Relaxed structures from a DFT study of PF3 adsorbed on Mo(110) precovered with 6.8 O per nm²

They can include metastable forms and reference structures, such as a clean host or a free molecule. Learned potentials proposed many of the starting structures, and made any amorphous part.

A slab (Mo100O12), relaxed in rev-vdW-DF2 with the first 50 atoms held:
112
Lattice="13.6343 0 0 -4.5448 12.8545 0 0 0 22.5" pbc="T T F"
Mo 0 0 6
Mo 2.727 0 6
Mo 5.454 0 6
Mo 8.181 0 6
Mo 10.907 0 6
Mo -0.909 2.571 6
Mo 1.818 2.571 6
Mo 4.545 2.571 6
Mo 7.272 2.571 6
Mo 9.998 2.571 6
Mo -1.818 5.142 6
Mo 0.909 5.142 6
Mo 3.636 5.142 6
Mo 6.363 5.142 6
Mo 9.089 5.142 6
Mo -2.727 7.713 6
Mo 0 7.713 6
Mo 2.727 7.713 6
Mo 5.454 7.713 6
Mo 8.181 7.713 6
Mo -3.636 10.284 6
Mo -0.909 10.284 6
Mo 1.818 10.284 6
Mo 4.545 10.284 6
Mo 7.272 10.284 6
Mo 0.909 1.286 8.226
Mo 3.636 1.286 8.226
Mo 6.363 1.286 8.226
Mo 9.089 1.286 8.226
Mo 11.816 1.286 8.226
Mo 0 3.856 8.226
Mo 2.727 3.856 8.226
Mo 5.454 3.856 8.226
Mo 8.181 3.856 8.226
Mo 10.907 3.856 8.226
Mo -0.909 6.427 8.226
Mo 1.818 6.427 8.226
Mo 4.545 6.427 8.226
Mo 7.272 6.427 8.226
Mo 9.999 6.427 8.226
Mo -1.818 8.998 8.226
Mo 0.909 8.998 8.226
Mo 3.636 8.998 8.226
Mo 6.363 8.998 8.226
Mo 9.089 8.998 8.226
Mo -2.727 11.569 8.226
Mo 0 11.569 8.226
Mo 2.727 11.569 8.226
Mo 5.454 11.569 8.226
Mo 8.181 11.569 8.226
Mo 2.717 0.005 10.438
Mo 1.838 2.55 10.434
Mo 6.365 5.154 10.407
Mo 0.025 7.707 10.438
Mo -0.934 10.296 10.428
Mo 1.808 10.283 10.446
Mo 4.564 10.276 10.443
Mo 7.296 10.252 10.425
Mo -0.901 2.558 10.465
Mo 4.561 2.57 10.47
Mo 7.298 2.566 10.479
Mo 10.006 2.563 10.452
Mo -1.794 5.14 10.482
Mo 0.93 5.123 10.483
Mo 3.648 5.133 10.489
Mo 9.105 5.136 10.464
Mo -2.735 7.732 10.47
Mo 2.748 7.712 10.491
Mo 5.457 7.713 10.48
Mo 8.161 7.728 10.455
Mo 9.993 10.293 10.464
Mo 3.638 12.845 10.481
Mo 6.357 12.843 10.48
Mo 9.091 12.846 10.475
Mo 0.909 12.85 10.484
Mo 3.53 1.291 12.64
Mo 11.845 1.288 12.586
Mo 0.136 3.809 12.624
Mo 8.148 3.885 12.578
Mo 7.337 6.385 12.626
Mo 10.01 6.42 12.566
Mo -1.762 8.975 12.572
Mo 0.841 9.036 12.582
Mo 5.526 11.498 12.566
Mo 8.133 11.538 12.643
Mo -2.613 11.556 12.646
Mo 0.028 11.592 12.647
Mo 0.953 1.284 12.683
Mo 6.304 1.297 12.656
Mo 10.961 3.79 12.716
Mo 2.811 3.852 12.671
Mo 5.589 3.853 12.664
Mo 4.647 6.327 12.702
Mo -0.955 6.408 12.687
Mo 1.782 6.428 12.747
Mo 3.576 8.979 12.655
Mo 6.311 8.987 12.696
Mo 2.796 11.555 12.664
Mo 9.159 1.284 12.824
Mo 9.082 9.013 12.795
O 13.208 0.272 13.796
O 4.849 2.341 13.802
O 11.238 5.485 13.834
O 4.915 8.024 13.837
O 7.725 7.967 13.845
O 2.107 8.132 13.832
O -3.076 9.945 13.82
O 1.416 12.504 13.82
O 4.246 12.454 13.834
O 9.451 2.971 13.856
O 0.36 5.416 13.853
O 3.188 5.421 13.863

A slab (Mo100O12), relaxed in rev-vdW-DF2 with the first 50 atoms held:
112
Lattice="13.6343 0 0 -4.5448 12.8545 0 0 0 22.5" pbc="T T F"
Mo 0 0 6
Mo 2.727 0 6
Mo 5.454 0 6
Mo 8.181 0 6
Mo 10.907 0 6
Mo -0.909 2.571 6
Mo 1.818 2.571 6
Mo 4.545 2.571 6
Mo 7.272 2.571 6
Mo 9.998 2.571 6
Mo -1.818 5.142 6
Mo 0.909 5.142 6
Mo 3.636 5.142 6
Mo 6.363 5.142 6
Mo 9.089 5.142 6
Mo -2.727 7.713 6
Mo 0 7.713 6
Mo 2.727 7.713 6
Mo 5.454 7.713 6
Mo 8.181 7.713 6
Mo -3.636 10.284 6
Mo -0.909 10.284 6
Mo 1.818 10.284 6
Mo 4.545 10.284 6
Mo 7.272 10.284 6
Mo 0.909 1.286 8.226
Mo 3.636 1.286 8.226
Mo 6.363 1.286 8.226
Mo 9.089 1.286 8.226
Mo 11.816 1.286 8.226
Mo 0 3.856 8.226
Mo 2.727 3.856 8.226
Mo 5.454 3.856 8.226
Mo 8.181 3.856 8.226
Mo 10.907 3.856 8.226
Mo -0.909 6.427 8.226
Mo 1.818 6.427 8.226
Mo 4.545 6.427 8.226
Mo 7.272 6.427 8.226
Mo 9.999 6.427 8.226
Mo -1.818 8.998 8.226
Mo 0.909 8.998 8.226
Mo 3.636 8.998 8.226
Mo 6.363 8.998 8.226
Mo 9.089 8.998 8.226
Mo -2.727 11.569 8.226
Mo 0 11.569 8.226
Mo 2.727 11.569 8.226
Mo 5.454 11.569 8.226
Mo 8.181 11.569 8.226
Mo 1.831 2.56 10.432
Mo 6.347 5.156 10.417
Mo 0.012 7.718 10.44
Mo 2.756 7.696 10.445
Mo 4.565 10.256 10.431
Mo 7.275 10.271 10.438
Mo 3.643 12.835 10.449
Mo 0.01 0.008 10.477
Mo 2.721 0.013 10.45
Mo 5.45 0.019 10.48
Mo 10.012 2.548 10.47
Mo -0.895 2.564 10.456
Mo 4.553 2.573 10.478
Mo 7.268 2.589 10.45
Mo -1.793 5.135 10.475
Mo 0.926 5.138 10.485
Mo 3.651 5.13 10.481
Mo 9.098 5.143 10.48
Mo 5.468 7.7 10.467
Mo 8.161 7.722 10.465
Mo 10.884 7.719 10.471
Mo -0.941 10.294 10.477
Mo 1.799 10.293 10.459
Mo 9.987 10.293 10.476
Mo 6.369 12.838 10.484
Mo 0.081 3.778 12.638
Mo 2.765 3.842 12.646
Mo 8.12 3.888 12.578
Mo 10 6.432 12.609
Mo 0.974 8.934 12.59
Mo 3.584 9.008 12.58
Mo 2.812 11.515 12.59
Mo 8.168 11.502 12.619
Mo 6.384 1.195 12.671
Mo 0.953 1.31 12.687
Mo 3.572 1.312 12.656
Mo 9.078 1.341 12.664
Mo 11.891 1.297 12.677
Mo 5.551 3.821 12.678
Mo 10.951 3.8 12.715
Mo -0.966 6.422 12.679
Mo 1.758 6.437 12.68
Mo 4.609 6.381 12.699
Mo 7.32 6.389 12.653
Mo -1.76 8.994 12.664
Mo 9.062 9.04 12.716
Mo 6.304 9.064 12.654
Mo -2.7 11.609 12.675
Mo -0.055 11.585 12.698
Mo 5.47 11.61 12.657
O 13.302 0.182 13.806
O 10.448 0.376 13.815
O 4.982 2.242 13.816
O 9.427 2.996 13.827
O 0.375 5.401 13.815
O 3.148 5.44 13.821
O 11.262 5.473 13.84
O 8.641 7.373 13.836
O 4.936 8.106 13.811
O -0.298 9.88 13.821
O -3.096 9.993 13.834
O 1.475 12.384 13.814

A slab (Mo100O12), relaxed in rev-vdW-DF2 with the first 50 atoms held:
112
Lattice="13.6343 0 0 -4.5448 12.8545 0 0 0 22.5" pbc="T T F"
Mo 0 0 6
Mo 2.727 0 6
Mo 5.454 0 6
Mo 8.181 0 6
Mo 10.907 0 6
Mo -0.909 2.571 6
Mo 1.818 2.571 6
Mo 4.545 2.571 6
Mo 7.272 2.571 6
Mo 9.998 2.571 6
Mo -1.818 5.142 6
Mo 0.909 5.142 6
Mo 3.636 5.142 6
Mo 6.363 5.142 6
Mo 9.089 5.142 6
Mo -2.727 7.713 6
Mo 0 7.713 6
Mo 2.727 7.713 6
Mo 5.454 7.713 6
Mo 8.181 7.713 6
Mo -3.636 10.284 6
Mo -0.909 10.284 6
Mo 1.818 10.284 6
Mo 4.545 10.284 6
Mo 7.272 10.284 6
Mo 0.909 1.286 8.226
Mo 3.636 1.286 8.226
Mo 6.363 1.286 8.226
Mo 9.089 1.286 8.226
Mo 11.816 1.286 8.226
Mo 0 3.856 8.226
Mo 2.727 3.856 8.226
Mo 5.454 3.856 8.226
Mo 8.181 3.856 8.226
Mo 10.907 3.856 8.226
Mo -0.909 6.427 8.226
Mo 1.818 6.427 8.226
Mo 4.545 6.427 8.226
Mo 7.272 6.427 8.226
Mo 9.999 6.427 8.226
Mo -1.818 8.998 8.226
Mo 0.909 8.998 8.226
Mo 3.636 8.998 8.226
Mo 6.363 8.998 8.226
Mo 9.089 8.998 8.226
Mo -2.727 11.569 8.226
Mo 0 11.569 8.226
Mo 2.727 11.569 8.226
Mo 5.454 11.569 8.226
Mo 8.181 11.569 8.226
Mo 1.802 2.578 10.415
Mo 4.531 2.582 10.448
Mo 10.019 2.562 10.421
Mo 0.016 7.707 10.446
Mo 2.764 7.714 10.435
Mo 1.785 10.299 10.441
Mo 4.533 10.288 10.442
Mo 7.285 10.265 10.434
Mo 6.354 12.83 10.441
Mo 2.72 0.007 10.459
Mo 5.447 0.007 10.466
Mo 8.17 0.005 10.472
Mo 7.284 2.574 10.454
Mo 12.724 2.559 10.48
Mo -1.809 5.146 10.504
Mo 0.925 5.145 10.476
Mo 3.637 5.137 10.486
Mo 6.345 5.144 10.505
Mo 9.066 5.15 10.468
Mo 5.462 7.702 10.499
Mo 8.153 7.736 10.451
Mo 10.881 7.724 10.455
Mo -3.633 10.284 10.482
Mo -0.926 10.284 10.47
Mo 9.08 12.85 10.48
Mo 3.552 1.318 12.532
Mo 6.23 1.296 12.629
Mo 9.106 1.279 12.637
Mo 8.249 3.759 12.595
Mo 9.968 6.452 12.58
Mo 0.948 8.967 12.571
Mo 3.557 9.054 12.58
Mo 5.519 11.572 12.587
Mo 8.093 11.626 12.619
Mo 0.98 1.294 12.687
Mo 11.793 1.377 12.659
Mo 0.13 3.781 12.674
Mo 2.795 3.831 12.679
Mo 5.53 3.83 12.686
Mo 10.874 3.874 12.69
Mo -0.96 6.432 12.678
Mo 1.736 6.455 12.663
Mo -1.78 8.994 12.661
Mo 6.293 9.051 12.66
Mo -2.774 11.589 12.676
Mo -0.042 11.578 12.723
Mo 2.773 11.552 12.681
Mo 7.383 6.4 12.795
Mo 4.417 6.47 12.78
Mo 9.076 9.003 12.765
O 6.979 4.737 13.841
O 0.436 5.473 13.84
O 11.223 5.537 13.828
O 4.844 8.124 13.83
O -0.321 9.879 13.833
O -3.128 9.95 13.842
O 1.406 12.528 13.828
O 4.188 12.528 13.81
O -4.2 12.61 13.825
O 12.254 2.919 13.853
O 4.132 4.778 13.86
O 7.627 8.092 13.857

A slab (F3Mo100O12P), relaxed in rev-vdW-DF2 with the first 50 atoms held:
116
Lattice="13.6343 0 0 -4.5448 12.8545 0 0 0 22.5" pbc="T T F"
Mo 0 0 6
Mo 2.727 0 6
Mo 5.454 0 6
Mo 8.181 0 6
Mo 10.907 0 6
Mo -0.909 2.571 6
Mo 1.818 2.571 6
Mo 4.545 2.571 6
Mo 7.272 2.571 6
Mo 9.998 2.571 6
Mo -1.818 5.142 6
Mo 0.909 5.142 6
Mo 3.636 5.142 6
Mo 6.363 5.142 6
Mo 9.089 5.142 6
Mo -2.727 7.713 6
Mo 0 7.713 6
Mo 2.727 7.713 6
Mo 5.454 7.713 6
Mo 8.181 7.713 6
Mo -3.636 10.284 6
Mo -0.909 10.284 6
Mo 1.818 10.284 6
Mo 4.545 10.284 6
Mo 7.272 10.284 6
Mo 0.909 1.286 8.226
Mo 3.636 1.286 8.226
Mo 6.363 1.286 8.226
Mo 9.089 1.286 8.226
Mo 11.816 1.286 8.226
Mo 0 3.856 8.226
Mo 2.727 3.856 8.226
Mo 5.454 3.856 8.226
Mo 8.181 3.856 8.226
Mo 10.907 3.856 8.226
Mo -0.909 6.427 8.226
Mo 1.818 6.427 8.226
Mo 4.545 6.427 8.226
Mo 7.272 6.427 8.226
Mo 9.999 6.427 8.226
Mo -1.818 8.998 8.226
Mo 0.909 8.998 8.226
Mo 3.636 8.998 8.226
Mo 6.363 8.998 8.226
Mo 9.089 8.998 8.226
Mo -2.727 11.569 8.226
Mo 0 11.569 8.226
Mo 2.727 11.569 8.226
Mo 5.454 11.569 8.226
Mo 8.181 11.569 8.226
Mo 10.945 0.002 10.435
Mo 1.832 2.55 10.432
Mo 9.963 2.591 10.445
Mo 12.717 2.573 10.438
Mo 0.901 5.118 10.441
Mo 6.351 5.133 10.436
Mo 0.021 7.702 10.423
Mo 5.446 7.716 10.418
Mo 8.178 7.733 10.428
Mo 3.654 12.849 10.445
Mo 2.7 0.023 10.452
Mo 5.427 0.012 10.458
Mo 4.549 2.572 10.483
Mo 7.255 2.571 10.475
Mo 3.625 5.139 10.475
Mo 11.804 5.149 10.475
Mo 9.071 5.159 10.475
Mo -2.714 7.715 10.457
Mo 2.722 7.702 10.478
Mo -0.934 10.292 10.47
Mo 1.826 10.288 10.503
Mo 4.559 10.289 10.474
Mo 7.272 10.277 10.486
Mo 9.982 10.285 10.506
Mo -4.535 12.842 10.498
Mo 9.131 1.25 12.573
Mo 11.742 1.338 12.578
Mo 0.073 3.855 12.586
Mo 2.639 3.91 12.613
Mo -0.886 6.418 12.641
Mo 9.877 6.426 12.636
Mo 7.18 6.462 12.6
Mo -1.749 8.897 12.592
Mo -0.031 11.595 12.581
Mo 0.839 1.337 12.66
Mo 6.408 1.282 12.659
Mo 10.966 3.832 12.676
Mo 5.406 3.88 12.66
Mo 8.156 3.87 12.739
Mo 4.594 6.438 12.666
Mo 1.794 6.52 12.668
Mo 3.757 8.924 12.672
Mo 0.873 9.018 12.691
Mo 6.424 8.998 12.67
Mo 9.157 8.968 12.675
Mo 2.675 11.574 12.678
Mo 5.37 11.602 12.665
Mo 3.625 1.286 12.774
Mo -2.619 11.537 12.8
Mo 8.053 11.614 12.779
O 13.028 0.411 13.832
O 5.055 2.243 13.83
O 7.868 2.167 13.835
O -1.25 4.809 13.81
O 9.635 4.786 13.84
O 3.973 4.898 13.819
O -3.026 9.87 13.832
O 4.072 10.614 13.841
O 1.222 10.682 13.829
O 2.176 0.376 13.856
O 2.248 8.068 13.857
O 7.772 9.922 13.86
P 7.14 6.424 14.974
F 7.046 5.038 15.74
F 8.339 7.04 15.807
F 5.97 7.155 15.763

A slab (F3Mo100O12P), relaxed in rev-vdW-DF2 with the first 50 atoms held:
116
Lattice="13.6343 0 0 -4.5448 12.8545 0 0 0 22.5" pbc="T T F"
Mo 0 0 6
Mo 2.727 0 6
Mo 5.454 0 6
Mo 8.181 0 6
Mo 10.907 0 6
Mo -0.909 2.571 6
Mo 1.818 2.571 6
Mo 4.545 2.571 6
Mo 7.272 2.571 6
Mo 9.998 2.571 6
Mo -1.818 5.142 6
Mo 0.909 5.142 6
Mo 3.636 5.142 6
Mo 6.363 5.142 6
Mo 9.089 5.142 6
Mo -2.727 7.713 6
Mo 0 7.713 6
Mo 2.727 7.713 6
Mo 5.454 7.713 6
Mo 8.181 7.713 6
Mo -3.636 10.284 6
Mo -0.909 10.284 6
Mo 1.818 10.284 6
Mo 4.545 10.284 6
Mo 7.272 10.284 6
Mo 0.909 1.286 8.226
Mo 3.636 1.286 8.226
Mo 6.363 1.286 8.226
Mo 9.089 1.286 8.226
Mo 11.816 1.286 8.226
Mo 0 3.856 8.226
Mo 2.727 3.856 8.226
Mo 5.454 3.856 8.226
Mo 8.181 3.856 8.226
Mo 10.907 3.856 8.226
Mo -0.909 6.427 8.226
Mo 1.818 6.427 8.226
Mo 4.545 6.427 8.226
Mo 7.272 6.427 8.226
Mo 9.999 6.427 8.226
Mo -1.818 8.998 8.226
Mo 0.909 8.998 8.226
Mo 3.636 8.998 8.226
Mo 6.363 8.998 8.226
Mo 9.089 8.998 8.226
Mo -2.727 11.569 8.226
Mo 0 11.569 8.226
Mo 2.727 11.569 8.226
Mo 5.454 11.569 8.226
Mo 8.181 11.569 8.226
Mo 2.724 0.02 10.428
Mo 13.626 0.003 10.418
Mo -1.8 5.137 10.445
Mo 0.946 5.144 10.435
Mo -0.035 7.733 10.445
Mo 2.719 7.715 10.438
Mo 5.468 7.691 10.432
Mo 4.537 10.26 10.441
Mo 9.987 10.274 10.437
Mo 3.657 12.844 10.423
Mo 5.467 0.003 10.457
Mo -0.895 2.576 10.474
Mo 1.818 2.565 10.486
Mo 4.529 2.572 10.506
Mo 7.247 2.579 10.47
Mo 10.007 2.575 10.503
Mo 3.645 5.129 10.498
Mo 6.336 5.165 10.452
Mo 9.063 5.154 10.458
Mo 8.185 7.713 10.483
Mo 10.891 7.713 10.475
Mo -0.928 10.3 10.475
Mo 1.805 10.291 10.475
Mo 7.261 10.281 10.475
Mo 6.358 12.844 10.478
Mo 6.432 1.184 12.592
Mo 8.149 3.882 12.581
Mo -0.867 6.392 12.573
Mo 1.744 6.48 12.579
Mo 3.709 8.996 12.586
Mo 6.274 9.052 12.613
Mo -2.816 11.606 12.598
Mo -0.122 11.568 12.636
Mo 2.75 11.56 12.641
Mo 11.938 1.211 12.672
Mo 0.97 1.286 12.671
Mo 3.704 1.256 12.675
Mo 9.054 1.306 12.691
Mo -0.083 3.89 12.665
Mo 10.856 3.861 12.678
Mo 10.044 6.423 12.659
Mo 4.475 6.478 12.66
Mo -1.843 9.012 12.738
Mo 0.968 8.974 12.675
Mo 9.042 9.021 12.66
Mo 8.229 11.579 12.666
Mo 5.43 11.662 12.667
Mo 5.563 3.825 12.801
Mo 2.598 3.9 12.779
Mo 7.261 6.428 12.773
O 5.155 2.158 13.831
O 12.253 2.902 13.84
O 9.403 2.969 13.829
O 3.029 5.553 13.832
O -2.131 7.309 13.835
O 8.691 7.384 13.831
O -0.363 9.928 13.839
O 2.386 9.951 13.81
O 7.611 10.038 13.819
O 10.43 0.354 13.857
O 2.319 2.209 13.861
O 5.812 5.519 13.856
P -2.847 11.584 14.973
F -2.912 10.203 15.75
F -1.654 12.227 15.796
F -4.027 12.3 15.762

A slab (F3Mo100O12P), relaxed in rev-vdW-DF2 with the first 50 atoms held:
116
Lattice="13.6343 0 0 -4.5448 12.8545 0 0 0 22.5" pbc="T T F"
Mo 0 0 6
Mo 2.727 0 6
Mo 5.454 0 6
Mo 8.181 0 6
Mo 10.907 0 6
Mo -0.909 2.571 6
Mo 1.818 2.571 6
Mo 4.545 2.571 6
Mo 7.272 2.571 6
Mo 9.998 2.571 6
Mo -1.818 5.142 6
Mo 0.909 5.142 6
Mo 3.636 5.142 6
Mo 6.363 5.142 6
Mo 9.089 5.142 6
Mo -2.727 7.713 6
Mo 0 7.713 6
Mo 2.727 7.713 6
Mo 5.454 7.713 6
Mo 8.181 7.713 6
Mo -3.636 10.284 6
Mo -0.909 10.284 6
Mo 1.818 10.284 6
Mo 4.545 10.284 6
Mo 7.272 10.284 6
Mo 0.909 1.286 8.226
Mo 3.636 1.286 8.226
Mo 6.363 1.286 8.226
Mo 9.089 1.286 8.226
Mo 11.816 1.286 8.226
Mo 0 3.856 8.226
Mo 2.727 3.856 8.226
Mo 5.454 3.856 8.226
Mo 8.181 3.856 8.226
Mo 10.907 3.856 8.226
Mo -0.909 6.427 8.226
Mo 1.818 6.427 8.226
Mo 4.545 6.427 8.226
Mo 7.272 6.427 8.226
Mo 9.999 6.427 8.226
Mo -1.818 8.998 8.226
Mo 0.909 8.998 8.226
Mo 3.636 8.998 8.226
Mo 6.363 8.998 8.226
Mo 9.089 8.998 8.226
Mo -2.727 11.569 8.226
Mo 0 11.569 8.226
Mo 2.727 11.569 8.226
Mo 5.454 11.569 8.226
Mo 8.181 11.569 8.226
Mo 2.728 0.02 10.437
Mo -1.803 5.138 10.448
Mo 0.946 5.142 10.435
Mo -0.033 7.731 10.445
Mo 2.727 7.712 10.438
Mo 5.478 7.687 10.433
Mo -3.636 10.282 10.422
Mo 4.546 10.26 10.446
Mo -4.543 12.848 10.422
Mo 3.65 12.847 10.42
Mo 5.467 0.002 10.454
Mo -0.892 2.569 10.471
Mo 1.818 2.559 10.486
Mo 4.53 2.572 10.509
Mo 7.247 2.579 10.466
Mo 10.007 2.571 10.5
Mo 3.645 5.126 10.498
Mo 6.335 5.163 10.45
Mo 9.066 5.152 10.458
Mo 8.184 7.714 10.475
Mo 10.886 7.715 10.477
Mo -0.922 10.301 10.472
Mo 1.811 10.289 10.473
Mo 7.262 10.277 10.48
Mo 6.354 12.841 10.48
Mo 6.428 1.18 12.592
Mo 8.147 3.873 12.576
Mo -0.87 6.396 12.573
Mo 1.744 6.475 12.575
Mo 3.717 8.989 12.575
Mo 9.113 9.011 12.621
Mo -2.828 11.566 12.625
Mo -0.109 11.569 12.629
Mo 2.75 11.562 12.639
Mo 3.709 1.248 12.681
Mo 11.949 1.209 12.675
Mo 0.977 1.266 12.671
Mo 9.055 1.303 12.677
Mo -0.078 3.879 12.66
Mo 10.854 3.865 12.682
Mo 10.044 6.404 12.67
Mo 4.491 6.467 12.658
Mo -1.826 9.033 12.734
Mo 0.98 8.968 12.67
Mo 6.286 9.046 12.661
Mo 5.445 11.646 12.685
Mo 8.214 11.551 12.657
Mo 5.573 3.821 12.804
Mo 2.598 3.895 12.781
Mo 7.257 6.434 12.76
O 10.431 0.395 13.844
O 5.155 2.16 13.838
O 12.251 2.899 13.836
O 9.41 2.977 13.828
O 3.031 5.55 13.826
O -2.136 7.316 13.827
O 8.668 7.442 13.816
O -0.351 9.928 13.833
O 2.402 9.936 13.804
O 6.874 10.59 13.831
O 2.32 2.204 13.859
O 5.823 5.516 13.863
P -3.048 11.453 14.979
F 9.991 10.151 15.672
F -3.969 12.506 15.737
F -1.784 11.617 15.92

A slab (F3Mo100O12P), relaxed in rev-vdW-DF2 with the first 50 atoms held:
116
Lattice="13.6343 0 0 -4.5448 12.8545 0 0 0 22.5" pbc="T T F"
Mo 0 0 6
Mo 2.727 0 6
Mo 5.454 0 6
Mo 8.181 0 6
Mo 10.907 0 6
Mo -0.909 2.571 6
Mo 1.818 2.571 6
Mo 4.545 2.571 6
Mo 7.272 2.571 6
Mo 9.998 2.571 6
Mo -1.818 5.142 6
Mo 0.909 5.142 6
Mo 3.636 5.142 6
Mo 6.363 5.142 6
Mo 9.089 5.142 6
Mo -2.727 7.713 6
Mo 0 7.713 6
Mo 2.727 7.713 6
Mo 5.454 7.713 6
Mo 8.181 7.713 6
Mo -3.636 10.284 6
Mo -0.909 10.284 6
Mo 1.818 10.284 6
Mo 4.545 10.284 6
Mo 7.272 10.284 6
Mo 0.909 1.286 8.226
Mo 3.636 1.286 8.226
Mo 6.363 1.286 8.226
Mo 9.089 1.286 8.226
Mo 11.816 1.286 8.226
Mo 0 3.856 8.226
Mo 2.727 3.856 8.226
Mo 5.454 3.856 8.226
Mo 8.181 3.856 8.226
Mo 10.907 3.856 8.226
Mo -0.909 6.427 8.226
Mo 1.818 6.427 8.226
Mo 4.545 6.427 8.226
Mo 7.272 6.427 8.226
Mo 9.999 6.427 8.226
Mo -1.818 8.998 8.226
Mo 0.909 8.998 8.226
Mo 3.636 8.998 8.226
Mo 6.363 8.998 8.226
Mo 9.089 8.998 8.226
Mo -2.727 11.569 8.226
Mo 0 11.569 8.226
Mo 2.727 11.569 8.226
Mo 5.454 11.569 8.226
Mo 8.181 11.569 8.226
Mo 0.038 0.002 10.431
Mo 4.564 2.535 10.427
Mo 1.81 2.575 10.437
Mo 12.686 2.591 10.442
Mo 3.639 5.12 10.441
Mo 6.381 5.145 10.448
Mo -2.723 7.726 10.426
Mo 2.747 7.703 10.422
Mo 8.175 7.709 10.44
Mo 6.385 12.846 10.442
Mo 5.427 0.016 10.453
Mo 8.152 0.004 10.455
Mo 7.268 2.564 10.477
Mo 9.966 2.574 10.489
Mo 0.906 5.145 10.474
Mo 9.09 5.143 10.478
Mo 11.808 5.156 10.476
Mo 0.014 7.712 10.459
Mo 5.439 7.705 10.464
Mo -3.633 10.273 10.481
Mo -0.923 10.287 10.508
Mo 1.792 10.288 10.468
Mo 4.557 10.285 10.498
Mo 7.287 10.284 10.475
Mo -1.808 12.844 10.502
Mo 11.863 1.244 12.567
Mo 0.832 1.335 12.576
Mo 3.577 1.312 12.645
Mo 9.136 1.26 12.647
Mo 2.782 3.853 12.577
Mo 5.386 3.922 12.611
Mo -1.062 6.428 12.637
Mo 1.844 6.429 12.624
Mo 7.311 6.455 12.579
Mo 9.964 6.469 12.63
Mo 0.98 8.89 12.599
Mo 9.18 8.984 12.649
Mo 2.697 11.575 12.578
Mo 0.059 3.84 12.687
Mo 10.938 3.832 12.742
Mo 4.583 6.492 12.663
Mo 6.466 8.927 12.687
Mo -1.742 8.954 12.687
Mo 3.598 9.017 12.681
Mo 5.413 11.564 12.679
Mo 8.106 11.597 12.671
Mo 6.365 1.286 12.759
Mo 8.09 3.849 12.774
Mo 0.129 11.532 12.81
Mo -2.85 11.607 12.779
O 2.118 0.408 13.821
O 10.595 2.142 13.835
O 1.49 4.811 13.804
O 8.66 5.479 13.83
O -0.302 9.87 13.84
O 6.823 10.611 13.849
O 3.967 10.683 13.831
O 4.904 0.371 13.86
O 7.802 2.202 13.869
O -1.281 4.786 13.859
O 4.99 8.072 13.851
O -3.138 9.917 13.858
P 5.187 4.134 14.962
F 4.459 5.411 15.582
F 4.409 3.043 15.809
F 6.48 4.209 15.876
